Relaxed structures: P42/nmc ZrO2(100) on C2/m SrBi2O4(100)

3 cells of ZrO2(100) on 2 of SrBi2O4(100), with [011] along [001]; the film is strained by −1.8% and −4.9% in the plane and +2.1% along its normal. The learned potential PET-MAD placed the film on the substrate, for up to three pairs of terminations. DFT then relaxed up to 6 Å on each side of the interface, with the rest of the substrate held and the rest of the film rigid, and the same atoms of each slab alone.

The interface (16 Bi, 98 O, 8 Sr and 33 Zr atoms), relaxed in r2SCAN+rVV10:
155
Lattice="0 6.0357 0 -8.6748 0 0 0 0 50.4" pbc="T T F"
Bi -6.505 3.102 6.585
Bi -2.168 3.102 6.585
O -8.671 3.734 6.883
O -4.334 3.734 6.883
O -6.504 5.21 6.929
O -2.167 5.21 6.929
Bi -4.338 5.894 7.011
Bi -0.001 5.894 7.011
O -6.504 2.382 8.48
O -2.166 2.382 8.48
O -4.337 5.843 9.024
O 0.001 5.843 9.024
Sr -8.674 3.428 9.644
Sr -4.336 3.428 9.644
Sr -6.505 0.557 10.165
Sr -2.167 0.557 10.165
O -6.506 4.189 10.793
O -2.169 4.189 10.793
O -4.337 1.597 11.333
O 0 1.597 11.333
Bi -6.506 4.112 12.808
Bi -2.169 4.112 12.808
O -6.506 0.244 12.961
O -2.169 0.244 12.961
O -4.337 4.797 12.955
O 0 4.797 12.955
Bi -4.337 0.891 13.247
Bi 0 0.891 13.247
Bi -4.337 3.786 16.136
Bi 0 3.786 16.136
O -6.506 4.433 16.423
O -2.169 4.433 16.423
O -4.337 5.916 16.429
O 0 5.916 16.429
Bi -6.506 0.565 16.575
Bi -2.169 0.565 16.575
O -4.337 3.08 18.05
O 0 3.08 18.05
O -6.495 0.455 18.572
O -2.18 0.453 18.58
Sr -2.178 4.122 19.225
Sr -6.535 4.074 19.268
Sr -8.645 1.21 19.688
Sr -4.383 1.198 19.711
O -4.427 4.817 20.38
O -8.416 5.035 20.639
O -2.018 2.279 20.793
O -6.643 2.143 20.954
O -2.127 5.549 22.248
O -4.369 0.904 22.363
Bi -4.231 4.78 22.402
Bi -0.047 4.774 22.636
Bi -2.251 1.608 22.703
Bi -6.404 1.62 22.965
O -0.098 0.876 23.299
O -6.357 5.356 23.269
O -5.331 3.008 25.206
O -1.099 3.033 25.344
O -3.92 5.007 25.337
O -6.857 1.021 25.442
O -2.493 1.021 25.35
O -8.265 5.032 25.354
Zr -0.353 0.96 25.538
Zr -6.145 4.983 25.466
Zr -3.25 2.987 25.622
Zr -6.139 1.976 27.106
Zr -0.335 3.994 27.067
Zr -3.249 5.998 27.059
O -8.368 1.931 27.235
O -4.025 1.944 27.219
O -6.876 3.922 27.157
O -5.431 5.912 27.193
O -1.126 5.95 27.202
O -2.563 3.931 27.255
O -6.682 1.213 29.024
O -8.136 5.21 29.035
O -3.802 5.246 29.044
Zr -0.313 1.06 29.086
O -2.366 1.191 29.061
Zr -3.192 3.074 29.118
O -5.257 3.201 29.072
O -0.912 3.234 29.051
Zr -6.074 5.085 29.077
Zr -3.181 0.045 30.882
O -8.342 1.917 30.882
O -4 1.945 30.882
Zr -6.073 2.057 30.882
O -2.559 3.929 30.882
O -6.891 3.957 30.882
Zr -0.289 4.069 30.882
O -5.451 5.941 30.882
O -1.108 5.969 30.882
Zr -0.29 1.071 32.717
O -6.692 1.207 32.717
O -2.364 1.182 32.717
Zr -3.182 3.083 32.717
O -5.255 3.194 32.717
O -0.909 3.219 32.717
Zr -6.073 5.095 32.717
O -8.147 5.205 32.717
O -3.801 5.231 32.717
Zr -3.181 0.045 34.552
O -8.342 1.917 34.552
O -4 1.945 34.552
Zr -6.073 2.057 34.552
O -2.559 3.929 34.552
O -6.891 3.957 34.552
Zr -0.289 4.069 34.552
O -5.451 5.941 34.552
O -1.108 5.969 34.552
Zr -0.29 1.071 36.388
O -6.692 1.207 36.387
O -2.364 1.182 36.387
Zr -3.182 3.083 36.388
O -5.255 3.194 36.387
O -0.909 3.219 36.387
Zr -6.073 5.095 36.388
O -8.147 5.205 36.387
O -3.801 5.231 36.387
Zr -3.181 0.045 38.222
O -8.342 1.917 38.222
O -4 1.945 38.222
Zr -6.073 2.057 38.222
O -2.559 3.929 38.222
O -6.891 3.957 38.222
Zr -0.289 4.069 38.222
O -5.451 5.941 38.222
O -1.108 5.969 38.222
Zr -0.312 1.053 39.971
O -2.347 1.213 40.008
Zr -3.204 3.065 39.971
O -5.239 3.224 40.008
Zr -6.095 5.077 39.971
O -8.13 5.236 40.008
O -6.673 1.234 40.078
O -0.889 3.246 40.078
O -3.781 5.258 40.078
O -8.399 1.832 41.884
O -4.067 1.85 41.912
O -2.615 3.844 41.884
O -6.959 3.862 41.912
O -5.507 5.856 41.884
O -1.176 5.874 41.912
Zr -6.192 1.897 42.1
Zr -0.409 3.909 42.1
Zr -3.3 5.921 42.1
Zr -0.425 0.877 43.511
Zr -3.316 2.889 43.511
Zr -6.208 4.901 43.511
O -6.908 0.917 43.756
O -2.522 0.956 43.818
O -1.124 2.929 43.756
O -5.414 2.967 43.818
O -4.016 4.941 43.756
O -8.306 4.979 43.818

The strained slab of P42/nmc ZrO2(100) alone (66 O and 33 Zr atoms), relaxed in r2SCAN+rVV10:
99
Lattice="0 6.0357 0 -8.6748 0 0 0 0 32" pbc="T T F"
O -2.541 0.945 6.739
O -5.432 2.957 6.739
O -8.324 4.969 6.739
O -6.919 0.91 6.793
O -1.136 2.922 6.793
O -4.028 4.934 6.793
Zr -0.435 0.875 7.029
Zr -3.327 2.887 7.029
Zr -6.218 4.899 7.029
Zr -6.2 1.897 8.447
Zr -0.417 3.909 8.447
Zr -3.309 5.921 8.447
O -4.072 1.856 8.64
O -6.964 3.868 8.64
O -1.181 5.88 8.64
O -8.403 1.838 8.655
O -2.62 3.849 8.655
O -5.511 5.861 8.655
O -6.687 1.229 10.468
O -2.361 1.204 10.537
O -5.253 3.216 10.537
O -0.904 3.24 10.468
O -8.145 5.228 10.537
O -3.795 5.252 10.468
Zr -0.322 1.05 10.566
Zr -3.213 3.062 10.566
Zr -6.105 5.074 10.566
Zr -3.192 0.04 12.329
O -8.353 1.912 12.33
O -4.011 1.94 12.33
Zr -6.084 2.052 12.329
O -2.57 3.924 12.33
O -6.902 3.952 12.33
Zr -0.301 4.064 12.329
O -5.462 5.936 12.33
O -1.119 5.964 12.33
Zr -0.301 1.066 14.165
O -6.704 1.202 14.165
O -2.374 1.177 14.164
Zr -3.193 3.078 14.165
O -5.266 3.189 14.164
O -0.92 3.214 14.165
Zr -6.084 5.09 14.165
O -8.158 5.201 14.164
O -3.812 5.226 14.165
Zr -3.192 0.04 15.999
O -8.353 1.912 16
O -4.011 1.94 16
Zr -6.084 2.052 15.999
O -2.57 3.924 16
O -6.902 3.952 16
Zr -0.301 4.064 15.999
O -5.462 5.936 16
O -1.119 5.964 16
Zr -0.301 1.066 17.835
O -6.704 1.202 17.835
O -2.374 1.177 17.834
Zr -3.193 3.078 17.835
O -5.266 3.189 17.834
O -0.92 3.214 17.835
Zr -6.084 5.09 17.835
O -8.158 5.201 17.834
O -3.812 5.226 17.835
Zr -3.192 0.04 19.669
O -8.353 1.912 19.67
O -4.011 1.94 19.67
Zr -6.084 2.052 19.669
O -2.57 3.924 19.67
O -6.902 3.952 19.67
Zr -0.301 4.064 19.669
O -5.462 5.936 19.67
O -1.119 5.964 19.67
Zr -0.323 1.048 21.419
Zr -3.215 3.06 21.419
Zr -6.106 5.072 21.419
O -6.684 1.229 21.526
O -2.358 1.208 21.456
O -5.25 3.22 21.456
O -0.9 3.241 21.526
O -8.141 5.231 21.456
O -3.792 5.253 21.526
O -8.41 1.827 23.331
O -2.627 3.839 23.331
O -5.518 5.851 23.331
O -4.078 1.845 23.36
O -6.97 3.857 23.36
O -1.187 5.869 23.36
Zr -6.203 1.892 23.547
Zr -0.42 3.904 23.547
Zr -3.311 5.916 23.547
Zr -0.436 0.872 24.959
Zr -3.327 2.884 24.959
Zr -6.219 4.896 24.959
O -6.918 0.912 25.204
O -1.135 2.924 25.204
O -4.027 4.936 25.204
O -2.534 0.951 25.266
O -5.425 2.963 25.266
O -8.317 4.974 25.266
